Relaxed crystal structures

Zr2CuBi3 (P-4m2), relaxed in r2SCAN:
{"group": "P-4m2", "cell": {"a": 4.039, "c": 8.808}, "sites": [["Cu", "1a", 0, 0, 0], ["Bi", "1b", 0.5, 0.5, 0], ["Zr", "2g", 0, 0.5, 0.2616], ["Bi", "2g", 0, 0.5, 0.6269]]}

TiCuBi (P4/nmm), relaxed in r2SCAN:
{"group": "P4/nmm", "origin": 1, "cell": {"a": 3.935, "c": 7.466}, "sites": [["Cu", "2a", 0, 0, 0], ["Ti", "2c", 0, 0.5, 0.2252], ["Bi", "2c", 0, 0.5, 0.6556]]}

Ti3CuBi (P4/nmm), relaxed in r2SCAN:
{"group": "P4/nmm", "origin": 1, "cell": {"a": 4.064, "c": 10.922}, "sites": [["Cu", "2c", 0, 0.5, -0.0022], ["Ti", "4f", 0, 0, 0.1605], ["Ti", "2c", 0, 0.5, 0.3769], ["Bi", "2c", 0, 0.5, 0.6423]]}

Zr6Cu3Bi2Sb7 (P-4m2), relaxed in r2SCAN:
{"group": "P-4m2", "cell": {"a": 3.952, "c": 25.99}, "sites": [["Cu", "1a", 0, 0, 0], ["Sb", "1b", 0.5, 0.5, 0], ["Cu", "2e", 0, 0, 0.3315], ["Sb", "2f", 0.5, 0.5, 0.3306], ["Zr", "2g", 0, 0.5, 0.0872], ["Zr", "2g", 0, 0.5, 0.4165], ["Zr", "2g", 0, 0.5, 0.7567], ["Sb", "2g", 0, 0.5, 0.2064], ["Sb", "2g", 0, 0.5, 0.8759], ["Bi", "2g", 0, 0.5, 0.5419]]}

Bi7Cu8GeS16 (Pm), relaxed in r2SCAN:
{"group": "Pm", "cell": {"a": 6.192, "b": 7.787, "c": 14.35, "beta": 90.41}, "sites": [["Ge", "1a", 0.2334, 0, 0.0764], ["Bi", "1b", 0.245, 0.5, 0.059], ["Bi", "1a", 0.7302, 0, 0.4365], ["Bi", "1b", 0.7346, 0.5, 0.4363], ["Bi", "2c", 0.2653, 0.2469, 0.5655], ["Bi", "2c", 0.7723, 0.2451, 0.9419], ["Cu", "2c", 0.756, 0.2408, 0.1719], ["Cu", "2c", 0.2479, 0.2486, 0.324], ["Cu", "1a", 0.7408, 0, 0.6739], ["Cu", "1b", 0.749, 0.5, 0.677], ["Cu", "1a", 0.2478, 0, 0.8414], ["Cu", "1b", 0.2527, 0.5, 0.8277], ["S", "1a", 0.6083, 0, 0.103], ["S", "1b", 0.6449, 0.5, 0.1045], ["S", "1a", 0.1339, 0, 0.3984], ["S", "1b", 0.1366, 0.5, 0.3958], ["S", "2c", 0.8598, 0.2507, 0.6009], ["S", "2c", 0.3695, 0.2554, 0.902], ["S", "2c", 0.1233, 0.2355, 0.1744], ["S", "2c", 0.6161, 0.2492, 0.3189], ["S", "1a", 0.374, 0, 0.6861], ["S", "1b", 0.3811, 0.5, 0.6797], ["S", "1a", 0.8807, 0, 0.8216], ["S", "1b", 0.8851, 0.5, 0.8252]]}

Bi8Cu7S15 (Pm), relaxed in r2SCAN:
{"group": "Pm", "cell": {"a": 6.207, "b": 7.824, "c": 14.456, "beta": 89.07}, "sites": [["Bi", "1a", 0.233, 0, 0.063], ["Bi", "1b", 0.2299, 0.5, 0.0472], ["Bi", "1a", 0.7086, 0, 0.4248], ["Bi", "1b", 0.7147, 0.5, 0.4281], ["Bi", "2c", 0.2244, 0.2402, 0.5605], ["Bi", "2c", 0.7544, 0.2545, 0.9264], ["Cu", "2c", 0.7492, 0.2517, 0.163], ["Cu", "2c", 0.2409, 0.2516, 0.3218], ["Cu", "1a", 0.8697, 0, 0.6575], ["Cu", "1b", 0.6941, 0.5, 0.6738], ["Cu", "1a", 0.2193, 0, 0.8605], ["S", "1a", 0.6372, 0, 0.0955], ["S", "1b", 0.632, 0.5, 0.0892], ["S", "1a", 0.1165, 0, 0.3911], ["S", "1b", 0.1259, 0.5, 0.398], ["S", "2c", 0.8178, 0.2559, 0.5908], ["S", "2c", 0.3536, 0.2551, 0.8939], ["S", "2c", 0.1145, 0.2587, 0.1736], ["S", "2c", 0.6073, 0.2515, 0.3102], ["S", "1b", 0.3306, 0.5, 0.6658], ["S", "1a", 0.878, 0, 0.8114], ["S", "1b", 0.8599, 0.5, 0.8113]]}

Bi10Cu11Sb2S23 (Pm), relaxed in r2SCAN:
{"group": "Pm", "cell": {"a": 6.205, "b": 11.777, "c": 14.249, "beta": 90.09}, "sites": [["Bi", "1a", 0.229, 0, 0.07], ["Bi", "2c", 0.2309, 0.328, 0.0524], ["Bi", "1a", 0.7207, 0, 0.4411], ["Bi", "2c", 0.7225, 0.3331, 0.4303], ["Sb", "2c", 0.2519, 0.1503, 0.5593], ["Bi", "1b", 0.2441, 0.5, 0.5471], ["Bi", "2c", 0.7613, 0.1621, 0.9246], ["Bi", "1b", 0.7526, 0.5, 0.926], ["Cu", "2c", 0.7568, 0.167, 0.1675], ["Cu", "1b", 0.7453, 0.5, 0.1599], ["Cu", "2c", 0.2547, 0.172, 0.3466], ["Cu", "1b", 0.2488, 0.5, 0.3087], ["Cu", "2c", 0.7368, 0.3289, 0.6613], ["Cu", "1a", 0.2065, 0, 0.8536], ["Cu", "2c", 0.2391, 0.3333, 0.8101], ["S", "1a", 0.6396, 0, 0.094], ["S", "2c", 0.6347, 0.3311, 0.0898], ["S", "1a", 0.1191, 0, 0.3927], ["S", "2c", 0.1278, 0.3448, 0.391], ["S", "2c", 0.8695, 0.1714, 0.5833], ["S", "1b", 0.8479, 0.5, 0.595], ["S", "2c", 0.3557, 0.1683, 0.8863], ["S", "1b", 0.3505, 0.5, 0.8837], ["S", "2c", 0.1233, 0.1711, 0.1817], ["S", "1b", 0.1123, 0.5, 0.1621], ["S", "2c", 0.6178, 0.1642, 0.3167], ["S", "1b", 0.6129, 0.5, 0.3086], ["S", "2c", 0.3686, 0.3196, 0.6601], ["S", "1a", 0.8638, 0, 0.8048], ["S", "2c", 0.8714, 0.3317, 0.8098]]}

Bi7Cu11Sb5S23 (Pm), relaxed in r2SCAN:
{"group": "Pm", "cell": {"a": 6.165, "b": 11.677, "c": 14.261, "beta": 90.1}, "sites": [["Bi", "1a", 0.229, 0, 0.07], ["Bi", "2c", 0.2295, 0.3279, 0.0521], ["Sb", "1a", 0.7265, 0, 0.4424], ["Sb", "2c", 0.7214, 0.3337, 0.4271], ["Sb", "2c", 0.2547, 0.1491, 0.5566], ["Bi", "1b", 0.2469, 0.5, 0.5457], ["Bi", "2c", 0.7639, 0.1621, 0.9238], ["Bi", "1b", 0.7546, 0.5, 0.9247], ["Cu", "2c", 0.7557, 0.1675, 0.1707], ["Cu", "1b", 0.7439, 0.5, 0.161], ["Cu", "2c", 0.2527, 0.1728, 0.3474], ["Cu", "1b", 0.2467, 0.5, 0.3097], ["Cu", "2c", 0.7376, 0.3284, 0.6588], ["Cu", "1a", 0.2063, 0, 0.8512], ["Cu", "2c", 0.239, 0.3332, 0.8087], ["S", "1a", 0.6404, 0, 0.0963], ["S", "2c", 0.6353, 0.3307, 0.0899], ["S", "1a", 0.107, 0, 0.3905], ["S", "2c", 0.1118, 0.3445, 0.3893], ["S", "2c", 0.8681, 0.1708, 0.5772], ["S", "1b", 0.8494, 0.5, 0.5933], ["S", "2c", 0.356, 0.1684, 0.8862], ["S", "1b", 0.35, 0.5, 0.8835], ["S", "2c", 0.1251, 0.1712, 0.1827], ["S", "1b", 0.1132, 0.5, 0.1626], ["S", "2c", 0.6207, 0.1658, 0.3209], ["S", "1b", 0.6134, 0.5, 0.3101], ["S", "2c", 0.3673, 0.3187, 0.659], ["S", "1a", 0.862, 0, 0.8025], ["S", "2c", 0.8697, 0.3311, 0.8076]]}

Bi10Cu11Sb2S23 (Pm), relaxed in r2SCAN:
{"group": "Pm", "cell": {"a": 6.183, "b": 11.709, "c": 14.402, "beta": 89.79}, "sites": [["Bi", "1a", 0.229, 0, 0.05], ["Bi", "2c", 0.2285, 0.3309, 0.0562], ["Bi", "1a", 0.7192, 0, 0.4276], ["Bi", "2c", 0.7238, 0.3309, 0.4283], ["Sb", "2c", 0.2483, 0.1486, 0.5739], ["Bi", "1b", 0.235, 0.5, 0.5526], ["Bi", "2c", 0.7532, 0.1627, 0.9218], ["Bi", "1b", 0.748, 0.5, 0.9303], ["Cu", "2c", 0.7493, 0.1664, 0.1621], ["Cu", "1b", 0.7476, 0.5, 0.1672], ["Cu", "2c", 0.2442, 0.1656, 0.3232], ["Cu", "1b", 0.2406, 0.5, 0.321], ["Cu", "2c", 0.7252, 0.3295, 0.6646], ["Cu", "1a", 0.9861, 0, 0.6626], ["Cu", "2c", 0.2306, 0.3324, 0.819], ["S", "1a", 0.6326, 0, 0.0909], ["S", "2c", 0.6351, 0.3346, 0.0933], ["S", "1a", 0.1263, 0, 0.3944], ["S", "2c", 0.1319, 0.3349, 0.3953], ["S", "2c", 0.8568, 0.1682, 0.59], ["S", "1b", 0.8336, 0.5, 0.5941], ["S", "2c", 0.3442, 0.1733, 0.9017], ["S", "1b", 0.3457, 0.5, 0.8895], ["S", "2c", 0.1173, 0.1648, 0.1729], ["S", "1b", 0.1138, 0.5, 0.1742], ["S", "2c", 0.6131, 0.1664, 0.3106], ["S", "1b", 0.6074, 0.5, 0.3134], ["S", "2c", 0.3564, 0.3216, 0.6701], ["S", "1a", 0.7915, 0, 0.7976], ["S", "2c", 0.8625, 0.3346, 0.8109]]}
